Relaxed crystal structures

BaPdPtIn2 (P4/nmm), relaxed in r2SCAN:
{"group": "P4/nmm", "origin": 2, "cell": {"a": 4.791, "c": 10.703}, "sites": [["Ba", "2c", 0.25, 0.25, 0.2395], ["Pd", "2a", 0.75, 0.25, 0], ["Pt", "2c", 0.25, 0.25, 0.6283], ["In", "2b", 0.75, 0.25, 0.5], ["In", "2c", 0.25, 0.25, 0.8823]]}

BaRhPdInPb (P4/nmm), relaxed in r2SCAN:
{"group": "P4/nmm", "origin": 2, "cell": {"a": 4.768, "c": 10.968}, "sites": [["Ba", "2c", 0.25, 0.25, 0.2302], ["Rh", "2a", 0.75, 0.25, 0], ["Pd", "2c", 0.25, 0.25, 0.6385], ["Pb", "2b", 0.75, 0.25, 0.5], ["In", "2c", 0.25, 0.25, 0.8882]]}

BaPdPtTlIn (P4/nmm), relaxed in r2SCAN:
{"group": "P4/nmm", "origin": 2, "cell": {"a": 4.876, "c": 10.66}, "sites": [["Ba", "2c", 0.25, 0.25, 0.2332], ["Pt", "2a", 0.75, 0.25, 0], ["Pd", "2c", 0.25, 0.25, 0.6347], ["Tl", "2b", 0.75, 0.25, 0.5], ["In", "2c", 0.25, 0.25, 0.8865]]}

Ba2Pd3PtTl2In2 (P-4m2), relaxed in r2SCAN:
{"group": "P-4m2", "cell": {"a": 4.861, "c": 10.726}, "sites": [["Ba", "2g", 0, 0.5, 0.2358], ["Pt", "1a", 0, 0, 0], ["Pd", "1b", 0.5, 0.5, 0], ["Pd", "2g", 0, 0.5, 0.6368], ["Tl", "1c", 0.5, 0.5, 0.5], ["Tl", "1d", 0, 0, 0.5], ["In", "2g", 0, 0.5, 0.8874]]}

Ba2Pd3PtTl2In2 (Pm), relaxed in r2SCAN:
{"group": "Pm", "cell": {"a": 4.954, "b": 4.732, "c": 10.826, "beta": 93.83}, "sites": [["Ba", "1a", 0.003, 0, 0], ["Ba", "1b", 0.4493, 0.5, 0.4826], ["Pd", "1a", 0.4006, 0, 0.2418], ["Pd", "1a", 0.9532, 0, 0.5984], ["Pd", "1b", 0.5003, 0.5, 0.8828], ["Pt", "1b", 0.0568, 0.5, 0.2384], ["Tl", "1a", 0.4727, 0, 0.7404], ["Tl", "1b", 0.9799, 0.5, 0.7417], ["In", "1a", 0.9146, 0, 0.3467], ["In", "1b", 0.5414, 0.5, 0.1343]]}

KBaPt3AuTl2In2 (Pm), relaxed in PBEsol:
{"group": "Pm", "cell": {"a": 4.93, "b": 4.729, "c": 10.563, "beta": 93.75}, "sites": [["K", "1a", 0.998, 0, 0.99], ["Ba", "1b", 0.4572, 0.5, 0.4864], ["Au", "1a", 0.4005, 0, 0.2372], ["Pt", "1a", 0.9536, 0, 0.6023], ["Pt", "1b", 0.5031, 0.5, 0.8733], ["Pt", "1b", 0.0697, 0.5, 0.2416], ["Tl", "1a", 0.4734, 0, 0.739], ["Tl", "1b", 0.9844, 0.5, 0.7474], ["In", "1a", 0.916, 0, 0.3491], ["In", "1b", 0.5586, 0.5, 0.1249]]}

Ba2NiPd2PtTl2In2 (Pm), relaxed in r2SCAN:
{"group": "Pm", "cell": {"a": 4.969, "b": 4.489, "c": 11.114, "beta": 95.86}, "sites": [["Ba", "1a", 0.006, 0, 0.003], ["Ba", "1b", 0.412, 0.5, 0.488], ["Ni", "1a", 0.347, 0, 0.2477], ["Pd", "1a", 0.9224, 0, 0.5903], ["Pd", "1b", 0.4913, 0.5, 0.8965], ["Pt", "1b", 0.0713, 0.5, 0.2398], ["Tl", "1a", 0.4544, 0, 0.7426], ["Tl", "1b", 0.9599, 0.5, 0.7461], ["In", "1a", 0.8602, 0, 0.3401], ["In", "1b", 0.5455, 0.5, 0.1447]]}

BaCaPd3PtTl2In2 (Pm), relaxed in PBEsol:
{"group": "Pm", "cell": {"a": 4.978, "b": 4.598, "c": 10.389, "beta": 97.4}, "sites": [["Ba", "1a", 0.005, 0, 0.001], ["Ca", "1b", 0.4884, 0.5, 0.4744], ["Pd", "1a", 0.4199, 0, 0.2618], ["Pd", "1a", 0.8884, 0, 0.5994], ["Pd", "1b", 0.4863, 0.5, 0.877], ["Pt", "1b", 0.087, 0.5, 0.2439], ["Tl", "1a", 0.4274, 0, 0.7221], ["Tl", "1b", 0.9555, 0.5, 0.744], ["In", "1a", 0.9403, 0, 0.3537], ["In", "1b", 0.558, 0.5, 0.139]]}

BaRhPdInSn (P4/nmm), relaxed in r2SCAN:
{"group": "P4/nmm", "origin": 2, "cell": {"a": 4.821, "c": 10.377}, "sites": [["Ba", "2c", 0.25, 0.25, 0.239], ["Pd", "2a", 0.75, 0.25, 0], ["Rh", "2c", 0.25, 0.25, 0.6155], ["Sn", "2b", 0.75, 0.25, 0.5], ["In", "2c", 0.25, 0.25, 0.8755]]}

Ba2Pd3PtTl2In2 (C2), relaxed in r2SCAN:
{"group": "C2", "cell": {"a": 6.786, "b": 6.939, "c": 10.779, "beta": 92.51}, "sites": [["Ba", "4c", 0.2351, 0.25, 0.2389], ["Pt", "2a", 0, 0.0438, 0], ["Pd", "2a", 0, 0.4594, 0], ["Pd", "4c", 0.7379, 0.2514, 0.3605], ["Tl", "2b", 0, 0.0026, 0.5], ["Tl", "2b", 0, 0.4992, 0.5], ["In", "4c", 0.7137, 0.2508, 0.1088]]}

Li3Rh3Pd2In2 (R-3m), relaxed in r2SCAN:
{"group": "R-3m", "cell": {"a": 4.36, "c": 26.621}, "sites": [["Li", "3a", 0, 0, 0], ["Li", "6c", 0, 0, 0.1987], ["In", "6c", 0, 0, 0.4001], ["Pd", "6c", 0, 0, 0.1035], ["Rh", "6c", 0, 0, 0.3], ["Rh", "3b", 0, 0, 0.5]]}
